Relaxed structures: P63/mmc Ru(10-10) on P21/c La2Si2O7(001)

4 cells of Ru(10-10) on 1 of La2Si2O7(001), with [1-210] along [100]; the film is strained by +2.5% and +0.5% in the plane and −0.7% along its normal. The learned potential PET-MAD placed the film on the substrate, for up to three pairs of terminations. DFT then relaxed up to 6 Å on each side of the interface, with the rest of the substrate held and the rest of the film rigid, and the same atoms of each slab alone.

The interface (La12O42Ru40Si12), relaxed in r2SCAN+rVV10:
106
Lattice="5.4243 0 0 0 8.7458 0 0 0 44.8" pbc="T T F"
O 3.498 3.251 6.784
La 1.684 2.153 7.322
O 0.544 3.92 7.408
Si 4.408 4.219 7.727
O 4.05 5.777 7.762
O 1.246 6.981 8.933
O 0.098 1.232 8.996
La 4.316 7.543 9.019
O 2.94 1.236 9.23
O 4.152 3.617 9.271
Si 4.285 2.062 9.697
Si 1.471 6.635 10.475
O 1.414 5.079 10.946
O 2.853 7.35 10.979
La 1.464 0.928 11.244
O 0.222 7.448 11.201
O 4.529 1.913 11.282
O 1.965 2.873 12.374
Si 1.575 4.435 12.437
La 4.201 7.076 13.124
O 0.219 4.668 13.318
O 2.808 5.109 13.252
O 2.728 0.295 13.415
O 0.138 0.736 13.481
La 4.169 2.703 13.608
Si 1.371 0.062 14.295
O 0.981 7.246 14.359
O 3.78 6.428 15.423
La 1.494 5.317 15.479
O 2.77 3.097 15.614
O 1.542 0.685 15.788
O 0.181 3.019 15.87
Si 1.545 2.225 16.295
Si 4.066 6.52 17.006
O 0.006 5.727 17.43
O 4.07 8.061 17.512
O 2.841 5.648 17.686
La 4.117 3.428 17.822
O 1.832 2.318 17.878
O 4.63 1.5 18.942
Si 4.24 8.684 19.006
La 1.442 6.043 19.693
O 0.049 8.01 19.82
O 2.884 8.451 19.886
O 2.803 3.637 20.049
O 5.393 4.078 19.983
La 1.41 1.67 20.176
Si 4.039 4.286 20.887
O 3.673 5.854 20.972
O 1.093 6.806 21.985
La 4.151 7.839 22.017
O 5.39 1.295 22.126
O 2.751 1.379 22.34
O 4.185 3.649 22.388
Si 4.135 2.087 22.857
Si 1.33 6.703 23.567
O 2.675 7.507 24.042
O 1.329 5.167 24.069
O 0.11 7.586 24.232
La 1.306 1.167 24.364
O 4.332 1.728 24.405
O 1.47 2.986 25.541
Si 1.337 4.559 25.597
La 4.056 7.036 26.005
O 5.42 5.155 26.323
O 2.594 5.284 26.355
Ru 2.651 0.635 28.38
Ru 5.372 0.64 28.383
Ru 2.658 4.981 28.388
Ru 5.372 4.981 28.382
Ru 1.302 2.798 29.05
Ru 4.011 2.822 29.063
Ru 1.297 7.229 29.054
Ru 4.011 7.234 29.104
Ru 1.301 0.651 30.61
Ru 4.011 0.657 30.614
Ru 1.301 5.021 30.578
Ru 4.015 5.016 30.591
Ru 2.654 2.825 31.329
Ru 5.372 2.825 31.328
Ru 2.652 7.18 31.331
Ru 5.372 7.179 31.33
Ru 2.656 0.634 32.921
Ru 5.369 0.634 32.92
Ru 2.655 5.007 32.932
Ru 5.37 5.007 32.931
Ru 1.3 2.823 33.654
Ru 4.013 2.823 33.654
Ru 1.3 7.196 33.654
Ru 4.013 7.196 33.654
Ru 1.3 0.635 35.242
Ru 4.012 0.635 35.242
Ru 1.3 5.008 35.242
Ru 4.012 5.008 35.242
Ru 2.656 2.824 35.998
Ru 5.368 2.824 35.998
Ru 2.656 7.197 35.998
Ru 5.368 7.197 35.998
Ru 2.658 0.634 37.517
Ru 5.37 0.634 37.517
Ru 2.658 5.007 37.517
Ru 5.37 5.007 37.517
Ru 1.301 2.82 38.15
Ru 4.013 2.82 38.15
Ru 1.301 7.193 38.15
Ru 4.013 7.193 38.15

The strained slab of P63/mmc Ru(10-10) alone (Ru40), relaxed in r2SCAN+rVV10:
40
Lattice="5.4243 0 0 0 8.7458 0 0 0 23.04" pbc="T T F"
Ru 2.64 0.668 6.646
Ru 5.352 0.668 6.646
Ru 2.64 5.041 6.646
Ru 5.352 5.041 6.646
Ru 1.284 2.854 7.288
Ru 3.996 2.854 7.288
Ru 1.284 7.227 7.288
Ru 3.996 7.227 7.288
Ru 1.284 0.668 8.833
Ru 3.996 0.668 8.833
Ru 1.284 5.041 8.833
Ru 3.996 5.041 8.833
Ru 2.64 2.854 9.561
Ru 5.352 2.854 9.561
Ru 2.64 7.227 9.561
Ru 5.352 7.227 9.561
Ru 2.64 0.668 11.157
Ru 5.352 0.668 11.157
Ru 2.64 5.041 11.157
Ru 5.352 5.041 11.157
Ru 1.284 2.854 11.886
Ru 3.996 2.854 11.886
Ru 1.284 7.227 11.886
Ru 3.996 7.227 11.886
Ru 1.283 0.666 13.474
Ru 3.996 0.666 13.474
Ru 1.283 5.039 13.474
Ru 3.996 5.039 13.474
Ru 2.639 2.855 14.231
Ru 5.351 2.855 14.231
Ru 2.639 7.228 14.231
Ru 5.351 7.228 14.231
Ru 2.641 0.665 15.749
Ru 5.354 0.665 15.749
Ru 2.641 5.038 15.749
Ru 5.354 5.038 15.749
Ru 1.284 2.851 16.382
Ru 3.996 2.851 16.382
Ru 1.284 7.224 16.382
Ru 3.996 7.224 16.382

The interface (La12O42Ru40Si12), relaxed in r2SCAN+rVV10:
106
Lattice="5.4243 0 0 0 8.7458 0 0 0 46.08" pbc="T T F"
O 5.419 4.089 7.119
O 2.74 3.845 7.288
La 1.495 5.597 7.369
Si 4.106 4.247 8.018
O 3.914 5.895 8.254
O 1.218 6.728 9.416
O 4.29 3.49 9.451
O 0.071 1.001 9.705
La 4.183 7.782 9.652
O 3.008 1.152 10.039
Si 4.346 2.062 10.223
Si 1.401 6.577 11.022
O 1.389 5.036 11.495
O 2.753 7.328 11.513
O 0.139 7.409 11.658
La 1.412 0.993 11.766
O 4.686 2.287 11.8
O 1.965 2.873 12.937
Si 1.575 4.435 13
La 4.201 7.076 13.687
O 2.808 5.109 13.815
O 0.219 4.668 13.881
O 2.728 0.295 13.978
O 0.138 0.736 14.044
La 4.169 2.703 14.171
Si 1.371 0.062 14.858
O 0.981 7.246 14.922
La 1.494 5.317 16.042
O 3.78 6.428 15.986
O 2.77 3.097 16.177
O 1.542 0.685 16.351
O 0.181 3.019 16.434
Si 1.545 2.225 16.858
Si 4.066 6.52 17.569
O 0.006 5.727 17.993
O 4.07 8.061 18.075
O 2.841 5.648 18.25
O 1.832 2.318 18.441
La 4.117 3.428 18.385
O 4.63 1.5 19.505
Si 4.24 8.684 19.569
La 1.442 6.043 20.256
O 0.049 8.01 20.383
O 2.884 8.451 20.449
O 5.393 4.078 20.546
O 2.803 3.637 20.612
La 1.41 1.67 20.739
Si 4.036 4.321 21.423
O 3.628 5.872 21.47
O 0.921 6.479 22.59
La 4.19 7.78 22.622
O 0.024 1.336 22.778
O 2.806 1.422 22.904
O 4.205 3.712 22.941
Si 4.17 2.156 23.385
Si 1.266 6.733 24.149
O 2.596 7.64 24.359
O 0.104 7.75 24.688
La 1.409 0.955 24.835
O 1.362 5.316 24.933
O 4.301 1.945 24.994
O 1.594 3.005 26.148
Si 1.45 4.619 26.379
La 4.082 3.086 26.994
O 0.104 4.922 27.234
O 2.775 5.056 27.212
Ru 0.086 5.351 29.247
Ru 0.083 0.918 29.316
Ru 2.79 0.914 29.318
Ru 2.787 5.36 29.252
Ru 1.44 3.067 29.968
Ru 4.152 3.075 30.02
Ru 1.433 7.482 29.96
Ru 4.15 7.467 29.966
Ru 1.436 0.898 31.536
Ru 4.149 0.897 31.522
Ru 1.436 5.274 31.469
Ru 4.149 5.286 31.479
Ru 0.087 3.133 32.242
Ru 2.787 3.135 32.24
Ru 0.082 7.478 32.238
Ru 2.791 7.479 32.237
Ru 0.081 0.923 33.831
Ru 2.793 0.922 33.832
Ru 0.082 5.297 33.832
Ru 2.792 5.297 33.832
Ru 1.437 3.108 34.561
Ru 4.149 3.108 34.561
Ru 1.437 7.481 34.561
Ru 4.149 7.481 34.561
Ru 1.437 0.919 36.149
Ru 4.149 0.919 36.149
Ru 1.437 5.292 36.149
Ru 4.149 5.292 36.149
Ru 0.08 3.108 36.906
Ru 2.792 3.108 36.906
Ru 0.08 7.481 36.906
Ru 2.792 7.481 36.906
Ru 0.083 0.918 38.424
Ru 2.795 0.918 38.424
Ru 0.083 5.291 38.424
Ru 2.795 5.291 38.424
Ru 1.438 3.104 39.057
Ru 4.15 3.104 39.057
Ru 1.438 7.477 39.057
Ru 4.15 7.477 39.057
